Relaxed point defects in Zr3InN5 (Cmcm)

Each is one defect in a periodic cell, named by the atoms that it adds and removes. Nearby atoms may have rearranged, and its site needn't be the most stable one. Unless it was free, the lattice is the bulk crystal's, which may come from another functional.

One N vacancy (In14N69Zr42), relaxed in r2SCAN:
125
Lattice="0 -10.495 0 -11.1161 15.7425 0 -11.1161 15.7425 -13.7032" pbc="T T T"
Zr -14.295 15.731 -13.692
Zr -19.053 20.978 -13.692
N -14.296 11.923 -13.108
N -11.116 11.933 -13.117
N -19.052 17.17 -13.108
N -15.873 17.173 -13.115
N -12.691 17.177 -13.107
N -20.657 22.424 -13.107
N -17.476 22.42 -13.115
Zr -11.116 8.119 -12.367
Zr -15.902 13.257 -12.115
Zr -12.713 13.274 -12.1
Zr -17.446 18.505 -12.115
Zr -14.276 18.519 -12.131
Zr -19.073 23.767 -12.131
Zr -20.635 29.016 -12.1
N -12.682 9.409 -11.762
N -9.55 9.409 -11.762
N -11.116 14.644 -11.771
N -17.485 14.664 -11.76
N -14.314 14.665 -11.758
N -19.035 19.912 -11.758
N -15.863 19.911 -11.76
In -9.681 5.529 -10.277
In -14.344 10.642 -10.277
In -11.116 10.606 -10.277
N -15.948 12.161 -10.277
N -12.722 12.153 -10.277
N -9.51 12.153 -10.277
In -15.786 15.876 -10.277
In -12.551 16.024 -10.277
N -17.4 17.408 -10.277
N -14.222 17.441 -10.277
In -17.563 21.123 -10.277
N -19.126 22.689 -10.277
In -19.004 26.385 -10.277
N -7.919 4.17 -8.797
N -12.682 9.409 -8.793
N -9.55 9.409 -8.793
N -11.116 14.644 -8.784
N -17.485 14.664 -8.795
N -14.314 14.665 -8.797
N -15.863 19.911 -8.795
Zr -12.713 13.274 -8.455
Zr -9.519 13.274 -8.455
Zr -7.957 8.024 -8.424
Zr -15.902 13.257 -8.44
Zr -17.446 18.505 -8.44
Zr -14.276 18.519 -8.424
Zr -11.116 8.119 -8.187
N -7.936 1.428 -7.447
N -9.541 6.682 -7.447
N -6.36 6.678 -7.44
N -14.296 11.923 -7.447
N -11.116 11.933 -7.438
N -15.873 17.173 -7.44
N -12.691 17.177 -7.447
Zr -6.345 -0.008 -6.852
Zr -7.937 5.236 -6.862
Zr -14.295 15.731 -6.862
Zr -15.887 20.982 -6.852
Zr -12.732 10.544 -6.845
Zr -9.5 10.544 -6.845
Zr -11.116 15.732 -6.836
N -9.523 3.808 -6.257
N -6.35 3.803 -6.254
N -11.116 9.038 -6.285
N -7.941 9.058 -6.253
N -15.882 14.298 -6.254
N -12.709 14.303 -6.257
N -14.292 19.553 -6.253
Zr -7.931 2.486 -5.263
Zr -4.765 2.473 -5.27
Zr -6.352 7.721 -5.27
Zr -14.301 12.981 -5.263
Zr -11.116 12.976 -5.274
Zr -12.721 7.719 -5.244
Zr -9.511 7.719 -5.244
N -6.351 1.068 -4.899
N -11.116 6.314 -4.898
N -7.949 6.315 -4.903
N -4.766 6.316 -4.899
N -12.702 11.557 -4.904
N -9.53 11.557 -4.904
N -14.283 16.81 -4.903
In -3.183 -5.392 -3.426
N -3.177 -1.685 -3.426
In -4.771 -0.147 -3.426
N -7.939 3.563 -3.426
N -4.76 3.558 -3.426
In -9.532 5.096 -3.426
In -6.345 5.1 -3.426
N -12.692 8.819 -3.426
N -9.541 8.819 -3.426
N -6.356 8.805 -3.426
In -11.116 10.375 -3.426
In -7.933 10.351 -3.426
N -11.116 14.049 -3.426
In -12.7 15.591 -3.426
N -6.351 1.068 -1.953
N -11.116 6.314 -1.953
N -4.766 6.316 -1.953
N -1.586 -4.186 -1.948
N -3.167 1.068 -1.948
N -7.949 6.315 -1.948
N -9.53 11.557 -1.948
Zr -1.605 -8.023 -1.608
Zr -3.185 -2.762 -1.589
Zr -7.931 2.486 -1.589
Zr -4.765 2.473 -1.582
Zr -9.511 7.719 -1.608
Zr -6.352 7.721 -1.582
Zr -11.116 12.976 -1.577
N -4.766 -1.444 -0.598
N -1.593 -1.44 -0.594
N -9.523 3.808 -0.594
N -6.35 3.803 -0.598
N -3.176 3.811 -0.599
N -11.116 9.038 -0.567
N -7.941 9.058 -0.599
Zr -1.616 -5.198 -0.007
Zr -6.345 -0.008 0
Zr -4.771 5.24 0
Zr -9.5 10.544 -0.007
Zr -11.116 15.732 -0.016
